Relaxed crystal structures

TiO2 (C2/m), relaxed in r2SCAN:
{"group": "C2/m", "cell": {"a": 14.731, "b": 3.731, "c": 10.428, "beta": 132.55}, "sites": [["Ti", "4i", 0.3615, 0, 0.1389], ["Ti", "4i", 0.5917, 0, 0.1871], ["Ti", "4i", 0.3129, 0, 0.433], ["O", "4i", 0.821, 0, 0.0856], ["O", "4i", 0.1321, 0, 0.2255], ["O", "4i", 0.7689, 0, 0.4237], ["O", "4i", 0.543, 0, 0.3243], ["O", "4i", 0.3607, 0, 0.3183], ["O", "4i", 0.4178, 0, 0.0067]]}
